Relaxed structures from a DFT study of the etch step (*NH)(*O)2SiF + HCl(g) → (*O)2SiClF···*NH2 (HCl adding across the Si-N back bond; NH in place of one of the site's O neighbours) on α-cristobalite SiO2(101) with 4.9 single silanols per nm²

They can include metastable forms and reference structures, such as a clean host or a free molecule. Learned potentials proposed many of the starting structures, and made any amorphous part.

A slab (ClFH17NO62Si32), relaxed in r2SCAN+rVV10 with the first 40 atoms held:
114
Lattice="12.8567 0 0 -2.0524 12.6918 0 0 0 22.5" pbc="T T F"
H 7.08 2.814 6
H 3.353 5.987 6
H -0.375 9.16 6
H 8.755 12.333 6
H 1.73 0.184 6.474
H 10.859 3.357 6.474
H 7.132 6.53 6.474
H 3.405 9.703 6.474
O 5.86 1.102 7.332
O 2.133 4.275 7.332
O 11.262 7.448 7.332
O 7.535 10.621 7.332
Si 6.589 2.542 7.355
Si 2.862 5.715 7.355
Si -0.866 8.888 7.355
Si 8.264 12.061 7.355
Si 2.254 0.295 7.843
O 9.267 0.518 7.774
Si 11.383 3.467 7.843
O 5.539 3.691 7.774
Si 7.656 6.64 7.843
O 1.812 6.864 7.774
Si 3.929 9.813 7.843
O 10.941 10.037 7.774
O 0 2.816 7.898
O 9.129 5.989 7.898
O 5.402 9.162 7.898
O 1.675 12.335 7.898
Si 5.232 0.017 8.345
O 2.383 1.84 8.29
Si 1.505 3.19 8.345
O 11.512 5.013 8.29
Si 10.634 6.363 8.345
O 7.785 8.186 8.29
Si 6.907 9.536 8.345
O 4.058 11.358 8.29
O 7.806 2.577 8.414
O 4.078 5.75 8.414
O 0.351 8.923 8.414
O 9.481 12.096 8.414
Si 5.372 4.891 8.844
Si 9.102 1.716 8.856
O 10.407 2.671 8.866
O 6.68 5.84 8.867
Si 1.651 8.066 8.851
O 2.953 9.022 8.863
Si 10.779 11.238 8.852
O -0.774 12.192 8.863
O 5.274 0.651 9.824
O 1.546 3.859 9.812
O 10.686 6.998 9.827
O 6.918 10.17 9.83
O 5.138 4.292 10.329
O 8.894 1.144 10.358
O 1.473 7.498 10.352
O 10.574 10.672 10.35
O 1.747 11.665 11.209
Si 4.603 0.375 11.258
O 0.251 2.159 11.285
Si 0.957 3.612 11.29
O 9.255 5.367 11.28
Si 10.066 6.766 11.294
O 5.573 8.467 11.297
Si 6.305 9.909 11.299
O 3.592 1.587 11.598
O 9.061 7.981 11.631
O -0.089 4.778 11.667
O 5.257 11.09 11.661
Si 5.722 4.466 11.822
Si 9.477 1.365 11.856
O 7.194 3.818 11.936
Si 2.001 7.694 11.872
Si -1.749 10.858 11.869
O 10.971 0.763 11.97
O -0.288 10.192 12.03
O 3.467 7.052 12.059
O 9.616 2.94 12.23
O 5.835 6.013 12.243
Si 8.702 4.268 12.321
O 2.127 9.261 12.262
Si 1.24 10.605 12.329
O -1.58 12.416 12.262
O 5.755 0.369 12.39
Si 12.494 1.106 12.353
O 2.17 3.666 12.364
O 11.229 6.75 12.412
Si 5.007 7.4 12.385
O 7.49 9.956 12.395
Si 3.412 2.713 12.743
Si -0.287 5.924 12.807
O 0.963 6.943 12.848
Si 8.808 9.102 12.773
Si 5.053 12.252 12.765
N 8.447 0.568 12.95
O 4.761 3.63 12.85
O 10.075 10.105 12.858
O 12.553 1.743 13.848
O 8.789 4.952 13.797
O 1.396 11.324 13.788
H 8.681 0.738 13.921
O 5.135 7.992 13.884
H 0.566 1.85 14.249
O 3.085 2.01 14.17
H 6.017 8.175 14.226
O 8.468 8.395 14.196
F 4.768 11.59 14.179
H 3.347 1.088 14.277
H 5.841 3.109 14.334
O -0.404 5.278 14.282
H 11.919 4.486 14.381
H 8.915 7.568 14.398
H 2.07 10.969 14.373
H 8.312 4.492 14.499
Cl 6.665 2.843 15.306

A slab (ClFH17NO62Si32), relaxed in r2SCAN+rVV10 with the first 40 atoms held:
114
Lattice="12.8567 0 0 -2.0524 12.6918 0 0 0 22.5" pbc="T T F"
H 7.08 2.814 6
H 3.353 5.987 6
H -0.375 9.16 6
H 8.755 12.333 6
H 1.73 0.184 6.474
H 10.859 3.357 6.474
H 7.132 6.53 6.474
H 3.405 9.703 6.474
O 5.86 1.102 7.332
O 2.133 4.275 7.332
O 11.262 7.448 7.332
O 7.535 10.621 7.332
Si 6.589 2.542 7.355
Si 2.862 5.715 7.355
Si -0.866 8.888 7.355
Si 8.264 12.061 7.355
Si 2.254 0.295 7.843
O 9.267 0.518 7.774
Si 11.383 3.467 7.843
O 5.539 3.691 7.774
Si 7.656 6.64 7.843
O 1.812 6.864 7.774
Si 3.929 9.813 7.843
O 10.941 10.037 7.774
O 0 2.816 7.898
O 9.129 5.989 7.898
O 5.402 9.162 7.898
O 1.675 12.335 7.898
Si 5.232 0.017 8.345
O 2.383 1.84 8.29
Si 1.505 3.19 8.345
O 11.512 5.013 8.29
Si 10.634 6.363 8.345
O 7.785 8.186 8.29
Si 6.907 9.536 8.345
O 4.058 11.358 8.29
O 7.806 2.577 8.414
O 4.078 5.75 8.414
O 0.351 8.923 8.414
O 9.481 12.096 8.414
Si 5.379 4.892 8.848
Si 9.104 1.716 8.856
O 10.407 2.672 8.864
O 6.679 5.849 8.863
Si 1.649 8.064 8.851
O 2.952 9.02 8.864
Si 10.779 11.238 8.852
O -0.775 12.193 8.863
O 5.227 0.644 9.833
O 1.552 3.871 9.805
O 10.671 7.03 9.812
O 6.91 10.174 9.828
O 5.213 4.296 10.345
O 1.452 7.474 10.342
O 10.572 10.666 10.347
O 8.915 1.139 10.359
O 0.206 2.172 11.236
O 9.191 5.408 11.221
Si 4.56 0.409 11.283
Si 0.919 3.621 11.259
Si 10.003 6.808 11.257
O 5.475 8.548 11.304
Si 6.263 9.96 11.288
O 1.707 11.697 11.28
O 3.575 1.644 11.631
O -0.136 4.792 11.607
O 9.006 8.026 11.599
O 5.254 11.183 11.615
Si 9.478 1.401 11.859
Si 5.73 4.533 11.859
Si 1.955 7.679 11.868
Si 11.084 10.864 11.871
O 10.964 0.797 12.047
O 7.199 3.918 12.127
O 3.42 7.044 12.082
O -0.322 10.191 12.069
O 9.634 2.988 12.159
O 5.82 6.098 12.212
O 2.084 9.248 12.228
O -1.592 12.428 12.238
Si 12.507 1.127 12.347
Si 8.748 4.323 12.343
O 5.729 0.416 12.4
O 2.099 3.689 12.367
O 11.167 6.792 12.38
Si 4.951 7.454 12.387
O 7.437 9.991 12.396
Si 1.208 10.597 12.37
Si -0.374 5.926 12.743
Si 3.384 2.794 12.757
O 4.719 3.722 12.846
O 0.904 6.911 12.834
Si 8.757 9.132 12.758
Si 5.038 12.312 12.752
O 10.024 10.133 12.85
N 8.419 0.643 12.953
O -0.158 1.791 13.824
O 8.971 4.959 13.825
H 8.64 0.819 13.926
O 5.073 8.032 13.891
O 1.353 11.212 13.866
F 4.769 11.596 14.144
H 0.723 1.706 14.212
O 3.01 2.17 14.208
H 9.882 4.944 14.152
O -0.745 5.215 14.161
H 5.953 8.233 14.23
O 8.414 8.41 14.173
H 5.921 2.878 14.342
H 2.177 11.052 14.333
H -0.31 4.382 14.37
H 8.803 7.548 14.352
H 3.688 1.692 14.697
Cl 6.171 2.147 15.379

A slab (ClFH17NO62Si32), relaxed in r2SCAN+rVV10 with the first 40 atoms held:
114
Lattice="12.8567 0 0 -2.0524 12.6918 0 0 0 22.5" pbc="T T F"
H 7.08 2.814 6
H 3.353 5.987 6
H -0.375 9.16 6
H 8.755 12.333 6
H 1.73 0.184 6.474
H 10.859 3.357 6.474
H 7.132 6.53 6.474
H 3.405 9.703 6.474
O 5.86 1.102 7.332
O 2.133 4.275 7.332
O 11.262 7.448 7.332
O 7.535 10.621 7.332
Si 6.589 2.542 7.355
Si 2.862 5.715 7.355
Si -0.866 8.888 7.355
Si 8.264 12.061 7.355
Si 2.254 0.295 7.843
O 9.267 0.518 7.774
Si 11.383 3.467 7.843
O 5.539 3.691 7.774
Si 7.656 6.64 7.843
O 1.812 6.864 7.774
Si 3.929 9.813 7.843
O 10.941 10.037 7.774
O 0 2.816 7.898
O 9.129 5.989 7.898
O 5.402 9.162 7.898
O 1.675 12.335 7.898
Si 5.232 0.017 8.345
O 2.383 1.84 8.29
Si 1.505 3.19 8.345
O 11.512 5.013 8.29
Si 10.634 6.363 8.345
O 7.785 8.186 8.29
Si 6.907 9.536 8.345
O 4.058 11.358 8.29
O 7.806 2.577 8.414
O 4.078 5.75 8.414
O 0.351 8.923 8.414
O 9.481 12.096 8.414
Si 5.375 4.892 8.847
Si 1.649 8.064 8.849
Si 10.78 11.238 8.849
Si 9.103 1.716 8.856
O 10.406 2.672 8.865
O 6.68 5.845 8.866
O 2.953 9.02 8.863
O -0.775 12.194 8.863
O 5.257 0.649 9.828
O 1.528 3.864 9.81
O 10.681 7.013 9.818
O 6.929 10.155 9.839
O 5.171 4.308 10.343
O 1.451 7.481 10.339
O 10.589 10.659 10.344
O 8.902 1.141 10.356
O 1.721 11.683 11.225
Si 4.582 0.391 11.266
O 0.22 2.194 11.308
Si 0.934 3.642 11.29
O 9.211 5.395 11.253
Si 10.039 6.786 11.273
O 5.512 8.495 11.298
Si 6.293 9.912 11.301
O 3.591 1.617 11.612
O 9.032 8.006 11.603
O 5.294 11.136 11.649
O -0.105 4.817 11.661
Si 5.73 4.494 11.847
Si 9.478 1.377 11.856
Si 1.98 7.687 11.855
Si -1.736 10.877 11.858
O 10.964 0.753 11.974
O 7.204 3.865 12.013
O 3.437 7.02 12.037
O -0.289 10.195 12.065
O 9.634 2.956 12.204
O 2.135 9.258 12.209
O -1.571 12.437 12.22
Si 8.735 4.285 12.332
O 5.834 6.051 12.258
Si 1.248 10.599 12.339
O 5.732 0.363 12.4
Si 12.485 1.113 12.36
O 2.157 3.706 12.351
O 11.194 6.781 12.397
Si 4.96 7.414 12.378
O 7.452 9.899 12.431
Si 3.396 2.758 12.744
Si -0.323 5.957 12.803
O 0.938 6.964 12.848
Si 8.825 9.117 12.759
O 10.067 10.143 12.847
Si 5.05 12.279 12.765
O 4.751 3.664 12.853
N 8.421 0.623 12.956
O 8.962 4.843 13.843
O 1.42 11.252 13.821
H 8.51 0.974 13.904
O 12.543 1.694 13.871
O 5.03 8.013 13.879
H 8.628 5.719 14.065
H 0.553 1.885 14.247
O 3.013 2.096 14.175
H 5.88 8.283 14.24
O 8.618 8.356 14.191
F 4.764 11.577 14.162
H 5.833 2.895 14.335
O -0.479 5.33 14.282
H 2.227 11.034 14.296
H 3.462 1.29 14.444
H 11.594 4.798 14.449
H 9.286 8.5 14.865
Cl 6.382 2.282 15.335

A slab (ClFH17NO62Si32), relaxed in r2SCAN+rVV10 with the first 40 atoms held:
114
Lattice="12.8567 0 0 -2.0524 12.6918 0 0 0 22.5" pbc="T T F"
H 7.08 2.814 6
H 3.353 5.987 6
H -0.375 9.16 6
H 8.755 12.333 6
H 1.73 0.184 6.474
H 10.859 3.357 6.474
H 7.132 6.53 6.474
H 3.405 9.703 6.474
O 5.86 1.102 7.332
O 2.133 4.275 7.332
O 11.262 7.448 7.332
O 7.535 10.621 7.332
Si 6.589 2.542 7.355
Si 2.862 5.715 7.355
Si -0.866 8.888 7.355
Si 8.264 12.061 7.355
Si 2.254 0.295 7.843
O 9.267 0.518 7.774
Si 11.383 3.467 7.843
O 5.539 3.691 7.774
Si 7.656 6.64 7.843
O 1.812 6.864 7.774
Si 3.929 9.813 7.843
O 10.941 10.037 7.774
O 0 2.816 7.898
O 9.129 5.989 7.898
O 5.402 9.162 7.898
O 1.675 12.335 7.898
Si 5.232 0.017 8.345
O 2.383 1.84 8.29
Si 1.505 3.19 8.345
O 11.512 5.013 8.29
Si 10.634 6.363 8.345
O 7.785 8.186 8.29
Si 6.907 9.536 8.345
O 4.058 11.358 8.29
O 7.806 2.577 8.414
O 4.078 5.75 8.414
O 0.351 8.923 8.414
O 9.481 12.096 8.414
Si 5.378 4.892 8.849
Si 9.104 1.716 8.856
O 10.407 2.673 8.864
O 6.679 5.849 8.864
Si 1.649 8.064 8.851
O 2.952 9.02 8.864
Si 10.779 11.238 8.852
O -0.775 12.192 8.863
O 5.23 0.641 9.834
O 1.554 3.872 9.803
O 10.674 7.028 9.812
O 6.909 10.171 9.83
O 5.205 4.298 10.345
O 1.448 7.477 10.343
O 10.57 10.67 10.349
O 8.92 1.142 10.36
O 0.208 2.17 11.23
O 9.184 5.408 11.216
Si 4.554 0.404 11.278
Si 0.917 3.621 11.255
Si 10 6.805 11.254
O 5.464 8.551 11.306
Si 6.26 9.96 11.29
O 1.693 11.695 11.266
O 3.57 1.643 11.618
O -0.141 4.789 11.601
O 9.003 8.025 11.592
O 5.261 11.19 11.618
Si 9.471 1.408 11.865
Si 5.72 4.534 11.86
Si 1.944 7.679 11.871
Si 11.075 10.868 11.875
O 10.959 0.808 12.056
O 7.19 3.925 12.127
O 3.41 7.047 12.085
O -0.33 10.196 12.074
O 9.625 2.995 12.172
O 5.806 6.1 12.215
O 2.072 9.248 12.236
O -1.603 12.43 12.247
Si 12.504 1.134 12.349
Si 8.738 4.331 12.344
O 5.712 0.403 12.404
O 2.098 3.694 12.362
O 11.16 6.786 12.382
Si 4.94 7.458 12.389
O 7.431 9.981 12.402
Si 1.202 10.602 12.367
Si 3.376 2.787 12.746
Si -0.381 5.918 12.742
O 4.711 3.716 12.849
O 0.894 6.907 12.834
Si 8.754 9.125 12.759
Si 5.031 12.315 12.756
O 10.016 10.133 12.851
N 8.403 0.658 12.954
O -0.15 1.813 13.819
O 8.958 4.98 13.821
H 8.559 0.917 13.922
O 5.062 8.036 13.893
O 1.37 11.237 13.853
F 4.766 11.597 14.148
H 0.741 1.746 14.19
O 2.989 2.151 14.19
H 9.865 4.956 14.157
O -0.746 5.194 14.155
H 5.94 8.249 14.229
O 8.425 8.389 14.169
H -0.35 4.333 14.328
H 8.775 7.504 14.314
H 5.844 2.953 14.361
H 2.151 10.981 14.351
H 3.612 1.554 14.618
Cl 6.223 2.214 15.354

A slab (ClFH17NO62Si32), relaxed in r2SCAN+rVV10 with the first 40 atoms held:
114
Lattice="12.8567 0 0 -2.0524 12.6918 0 0 0 22.5" pbc="T T F"
H 7.08 2.814 6
H 3.353 5.987 6
H -0.375 9.16 6
H 8.755 12.333 6
H 1.73 0.184 6.474
H 10.859 3.357 6.474
H 7.132 6.53 6.474
H 3.405 9.703 6.474
O 5.86 1.102 7.332
O 2.133 4.275 7.332
O 11.262 7.448 7.332
O 7.535 10.621 7.332
Si 6.589 2.542 7.355
Si 2.862 5.715 7.355
Si -0.866 8.888 7.355
Si 8.264 12.061 7.355
Si 2.254 0.295 7.843
O 9.267 0.518 7.774
Si 11.383 3.467 7.843
O 5.539 3.691 7.774
Si 7.656 6.64 7.843
O 1.812 6.864 7.774
Si 3.929 9.813 7.843
O 10.941 10.037 7.774
O 0 2.816 7.898
O 9.129 5.989 7.898
O 5.402 9.162 7.898
O 1.675 12.335 7.898
Si 5.232 0.017 8.345
O 2.383 1.84 8.29
Si 1.505 3.19 8.345
O 11.512 5.013 8.29
Si 10.634 6.363 8.345
O 7.785 8.186 8.29
Si 6.907 9.536 8.345
O 4.058 11.358 8.29
O 7.806 2.577 8.414
O 4.078 5.75 8.414
O 0.351 8.923 8.414
O 9.481 12.096 8.414
Si 9.107 1.722 8.834
O 10.408 2.674 8.863
Si 5.378 4.894 8.851
O 6.68 5.848 8.862
Si 1.645 8.063 8.854
O 2.952 9.016 8.864
Si 10.776 11.237 8.852
O -0.773 12.188 8.864
O 5.281 0.624 9.847
O 1.531 3.825 9.823
O 10.68 7.022 9.813
O 6.954 10.143 9.841
O 8.923 1.133 10.332
O 1.415 7.476 10.339
O 5.198 4.32 10.35
O 10.524 10.697 10.35
O 0.037 2.174 11.227
O 9.094 5.51 11.234
Si 4.62 0.387 11.302
Si 0.851 3.577 11.258
Si 10.007 6.847 11.262
Si 6.353 9.998 11.33
O 1.797 11.659 11.275
O 5.411 8.674 11.37
O 3.608 1.612 11.603
O -0.174 4.771 11.588
O 9.072 8.103 11.596
O 5.606 11.39 11.667
Si 9.435 1.507 11.804
Si 5.661 4.565 11.884
Si 1.909 7.656 11.871
Si 11.063 10.909 11.863
O 9.604 3.093 12.014
O 3.402 7.07 12.027
O -0.328 10.276 11.979
O 7.138 3.929 12.139
O 10.821 0.805 12.213
O 5.781 6.14 12.225
O -1.679 12.477 12.242
Si 8.682 4.395 12.323
O 1.972 9.204 12.296
Si 12.401 1.152 12.388
O 2.017 3.578 12.378
O 11.165 6.766 12.383
Si 4.916 7.503 12.387
Si 1.196 10.612 12.365
O 5.741 0.419 12.481
O 7.485 9.911 12.471
Si 3.356 2.742 12.739
Si -0.394 5.88 12.75
O 4.612 3.765 12.826
O 0.905 6.834 12.838
Si 8.846 9.13 12.832
N 8.164 1.009 12.941
H 7.473 1.765 12.925
O 10.073 10.175 12.895
Si 4.88 12.07 12.951
F 3.869 10.782 13.255
O -0.217 1.846 13.843
O 8.883 4.895 13.845
H 8.567 1.035 13.878
O 5.133 7.991 13.919
O 1.231 11.288 13.85
H 9.773 5.121 14.143
H 4.818 8.875 14.138
H 0.685 1.798 14.189
O 3.025 2.025 14.164
O -0.764 5.153 14.156
H 3.338 1.122 14.287
H -0.435 4.26 14.302
O 8.756 8.404 14.268
H 2.062 11.131 14.311
H 7.941 7.944 14.487
Cl 5.546 11.863 14.954

A slab (ClFH17NO62Si32), relaxed in r2SCAN+rVV10 with the first 40 atoms held:
114
Lattice="12.8567 0 0 -2.0524 12.6918 0 0 0 22.5" pbc="T T F"
H 7.08 2.814 6
H 3.353 5.987 6
H -0.375 9.16 6
H 8.755 12.333 6
H 1.73 0.184 6.474
H 10.859 3.357 6.474
H 7.132 6.53 6.474
H 3.405 9.703 6.474
O 5.86 1.102 7.332
O 2.133 4.275 7.332
O 11.262 7.448 7.332
O 7.535 10.621 7.332
Si 6.589 2.542 7.355
Si 2.862 5.715 7.355
Si -0.866 8.888 7.355
Si 8.264 12.061 7.355
Si 2.254 0.295 7.843
O 9.267 0.518 7.774
Si 11.383 3.467 7.843
O 5.539 3.691 7.774
Si 7.656 6.64 7.843
O 1.812 6.864 7.774
Si 3.929 9.813 7.843
O 10.941 10.037 7.774
O 0 2.816 7.898
O 9.129 5.989 7.898
O 5.402 9.162 7.898
O 1.675 12.335 7.898
Si 5.232 0.017 8.345
O 2.383 1.84 8.29
Si 1.505 3.19 8.345
O 11.512 5.013 8.29
Si 10.634 6.363 8.345
O 7.785 8.186 8.29
Si 6.907 9.536 8.345
O 4.058 11.358 8.29
O 7.806 2.577 8.414
O 4.078 5.75 8.414
O 0.351 8.923 8.414
O 9.481 12.096 8.414
Si 9.105 1.725 8.835
Si 5.378 4.895 8.849
O 10.409 2.672 8.866
O 6.68 5.848 8.861
Si 1.646 8.063 8.851
O 2.952 9.017 8.863
Si 10.774 11.235 8.856
O -0.774 12.187 8.864
O 5.287 0.624 9.846
O 1.5 3.801 9.838
O 10.726 7.016 9.808
O 6.963 10.149 9.839
O 8.892 1.171 10.342
O 1.427 7.47 10.332
O 5.195 4.332 10.351
O 10.519 10.684 10.353
O 9.12 5.477 11.188
Si 10.043 6.81 11.242
Si 4.62 0.387 11.299
O 0.049 2.158 11.31
Si 0.854 3.568 11.298
Si 6.361 9.995 11.325
O 1.78 11.668 11.259
O 5.424 8.669 11.354
O 9.084 8.061 11.539
O 3.623 1.62 11.606
O -0.164 4.768 11.641
O 5.626 11.385 11.679
Si 9.416 1.498 11.82
Si 5.671 4.571 11.88
Si 1.927 7.666 11.859
Si 11.052 10.874 11.872
O 3.419 7.075 12.021
O -0.329 10.26 11.977
O 9.598 3.074 12.113
O 7.151 3.931 12.11
O 10.791 0.754 12.17
O 5.805 6.145 12.235
Si 8.694 4.403 12.311
O 1.994 9.22 12.265
Si 1.194 10.613 12.349
O -1.721 12.434 12.275
Si 12.361 1.115 12.428
O 2.043 3.571 12.393
O 11.164 6.735 12.394
Si 4.931 7.506 12.381
O 5.74 0.397 12.479
O 7.5 9.886 12.463
Si 3.383 2.741 12.756
O 4.633 3.776 12.831
Si -0.361 5.897 12.796
O 0.925 6.868 12.835
Si 8.84 9.06 12.781
H 7.453 1.749 12.939
O 10.082 10.082 12.895
N 8.145 0.994 12.956
Si 4.883 12.061 12.957
F 3.881 10.765 13.256
O 9.004 4.953 13.805
O 1.232 11.287 13.835
H 8.552 1.028 13.892
O 12.461 1.739 13.915
O 5.146 8.021 13.908
H 8.838 5.882 14.015
O 8.638 8.177 14.137
H 4.761 8.881 14.116
H 3.262 1.072 14.24
O 3.128 2.024 14.189
H 0.458 2.033 14.25
O -0.526 5.256 14.267
H 2.065 11.142 14.294
H 11.481 4.85 14.466
H 7.778 8.274 14.56
Cl 5.549 11.841 14.964

A slab (ClFH17NO62Si32), relaxed in r2SCAN+rVV10 with the first 40 atoms held:
114
Lattice="12.8567 0 0 -2.0524 12.6918 0 0 0 22.5" pbc="T T F"
H 7.08 2.814 6
H 3.353 5.987 6
H -0.375 9.16 6
H 8.755 12.333 6
H 1.73 0.184 6.474
H 10.859 3.357 6.474
H 7.132 6.53 6.474
H 3.405 9.703 6.474
O 5.86 1.102 7.332
O 2.133 4.275 7.332
O 11.262 7.448 7.332
O 7.535 10.621 7.332
Si 6.589 2.542 7.355
Si 2.862 5.715 7.355
Si -0.866 8.888 7.355
Si 8.264 12.061 7.355
Si 2.254 0.295 7.843
O 9.267 0.518 7.774
Si 11.383 3.467 7.843
O 5.539 3.691 7.774
Si 7.656 6.64 7.843
O 1.812 6.864 7.774
Si 3.929 9.813 7.843
O 10.941 10.037 7.774
O 0 2.816 7.898
O 9.129 5.989 7.898
O 5.402 9.162 7.898
O 1.675 12.335 7.898
Si 5.232 0.017 8.345
O 2.383 1.84 8.29
Si 1.505 3.19 8.345
O 11.512 5.013 8.29
Si 10.634 6.363 8.345
O 7.785 8.186 8.29
Si 6.907 9.536 8.345
O 4.058 11.358 8.29
O 7.806 2.577 8.414
O 4.078 5.75 8.414
O 0.351 8.923 8.414
O 9.481 12.096 8.414
Si 9.107 1.724 8.836
Si 5.379 4.893 8.849
O 10.408 2.675 8.864
O 6.679 5.849 8.86
Si 1.647 8.061 8.856
O 2.951 9.018 8.863
Si 10.775 11.237 8.854
O -0.775 12.188 8.864
O 5.263 0.634 9.841
O 1.522 3.826 9.824
O 10.697 7.036 9.804
O 6.935 10.146 9.841
O 8.924 1.156 10.342
O 5.218 4.296 10.342
O 1.441 7.461 10.34
O 10.515 10.696 10.353
O 9.083 5.51 11.174
Si 9.99 6.851 11.23
Si 4.595 0.435 11.299
O 0.036 2.186 11.251
Si 0.84 3.595 11.26
Si 6.331 10.034 11.334
O 1.748 11.721 11.305
O 5.404 8.705 11.414
O 3.594 1.676 11.585
O -0.192 4.794 11.572
O 9.038 8.097 11.555
O 5.592 11.43 11.658
Si 9.422 1.527 11.819
Si 5.663 4.592 11.872
Si 1.905 7.679 11.881
Si 11.04 10.904 11.872
O 9.6 3.116 12.039
O -0.347 10.288 11.994
O 5.784 6.174 12.143
O 3.389 7.096 12.105
O 10.809 0.832 12.234
O 7.141 3.974 12.183
Si 8.69 4.429 12.306
O 1.952 9.235 12.253
O -1.717 12.47 12.259
Si 12.392 1.162 12.407
O 2.001 3.627 12.385
O 11.124 6.777 12.379
Si 4.913 7.523 12.42
Si 1.178 10.638 12.377
O 5.732 0.496 12.46
O 7.485 9.963 12.459
Si 3.347 2.795 12.732
Si -0.417 5.905 12.73
O 4.604 3.817 12.824
O 0.871 6.867 12.832
Si 8.807 9.115 12.793
O 10.053 10.138 12.893
Si 4.833 12.101 12.933
N 8.158 1.027 12.954
H 7.473 1.787 12.971
F 3.789 10.854 13.182
O 8.984 5.025 13.792
H 8.568 1.01 13.889
O -0.211 1.847 13.863
O 1.206 11.266 13.881
O 5.044 7.967 13.966
H 9.912 5.011 14.077
O -0.811 5.171 14.132
H 0.696 1.8 14.197
O 3.014 2.075 14.155
O 8.526 8.324 14.179
H 3.388 1.202 14.315
H -0.401 4.321 14.327
H 8.812 7.409 14.264
H 5.893 8.277 14.294
H 2.037 11.094 14.337
Cl 5.461 11.878 14.941

A slab (ClFH17NO62Si32), relaxed in r2SCAN+rVV10 with the first 40 atoms held:
114
Lattice="12.8567 0 0 -2.0524 12.6918 0 0 0 22.5" pbc="T T F"
H 7.08 2.814 6
H 3.353 5.987 6
H -0.375 9.16 6
H 8.755 12.333 6
H 1.73 0.184 6.474
H 10.859 3.357 6.474
H 7.132 6.53 6.474
H 3.405 9.703 6.474
O 5.86 1.102 7.332
O 2.133 4.275 7.332
O 11.262 7.448 7.332
O 7.535 10.621 7.332
Si 6.589 2.542 7.355
Si 2.862 5.715 7.355
Si -0.866 8.888 7.355
Si 8.264 12.061 7.355
Si 2.254 0.294 7.843
O 9.266 0.518 7.774
Si 11.383 3.467 7.843
O 5.539 3.691 7.774
Si 7.656 6.64 7.843
O 1.812 6.864 7.774
Si 3.929 9.813 7.843
O 10.942 10.037 7.774
O 0 2.816 7.898
O 9.129 5.989 7.898
O 5.402 9.162 7.898
O 1.675 12.335 7.898
Si 5.232 0.017 8.345
O 2.383 1.84 8.29
Si 1.505 3.19 8.345
O 11.512 5.013 8.29
Si 10.634 6.363 8.345
O 7.785 8.186 8.29
Si 6.907 9.536 8.345
O 4.058 11.358 8.29
O 7.806 2.577 8.414
O 4.078 5.75 8.414
O 0.351 8.923 8.414
O 9.48 12.096 8.414
Si 9.107 1.722 8.834
O 10.408 2.674 8.863
Si 5.378 4.895 8.851
O 6.679 5.849 8.862
Si 1.645 8.063 8.852
O 2.952 9.016 8.864
Si 10.776 11.237 8.852
O -0.774 12.189 8.864
O 5.277 0.622 9.849
O 1.53 3.827 9.823
O 10.68 7.024 9.812
O 6.955 10.146 9.84
O 8.925 1.131 10.332
O 1.414 7.469 10.335
O 10.528 10.693 10.349
O 5.202 4.323 10.351
O 0.037 2.182 11.234
O 9.097 5.516 11.239
Si 4.615 0.395 11.305
Si 0.85 3.585 11.258
Si 10.009 6.854 11.262
Si 6.352 10.005 11.329
O 1.782 11.673 11.286
O 5.404 8.685 11.366
O 3.614 1.63 11.607
O -0.173 4.781 11.588
O 9.073 8.109 11.594
O 5.615 11.402 11.668
Si 9.438 1.508 11.803
Si 5.666 4.574 11.883
Si 1.913 7.657 11.864
Si 11.064 10.909 11.862
O 9.605 3.095 12.007
O 3.404 7.067 12.018
O -0.33 10.271 11.989
O 7.141 3.936 12.144
O 10.824 0.808 12.215
O 5.788 6.151 12.218
O -1.675 12.478 12.23
Si 8.687 4.397 12.324
O 1.98 9.208 12.274
Si 12.405 1.152 12.39
O 2.018 3.592 12.378
O 11.168 6.778 12.381
Si 4.916 7.51 12.381
Si 1.195 10.61 12.369
O 5.738 0.422 12.483
O 7.48 9.909 12.474
Si 3.357 2.761 12.74
Si -0.392 5.892 12.749
O 4.615 3.782 12.828
O 0.91 6.842 12.838
Si 8.844 9.134 12.832
N 8.168 1.011 12.942
H 7.479 1.769 12.932
O 10.068 10.183 12.894
Si 4.878 12.077 12.95
F 3.881 10.776 13.244
O -0.208 1.832 13.849
O 8.896 4.89 13.847
H 8.572 1.032 13.878
O 5.125 7.996 13.915
O 1.239 11.26 13.863
H 9.789 5.111 14.142
H 4.807 8.88 14.129
H 0.697 1.784 14.189
O 3.016 2.055 14.168
O -0.769 5.172 14.157
H 3.402 1.191 14.346
H -0.405 4.298 14.333
O 8.759 8.405 14.267
H 2.077 11.108 14.312
H 7.946 7.94 14.486
Cl 5.499 11.901 14.971
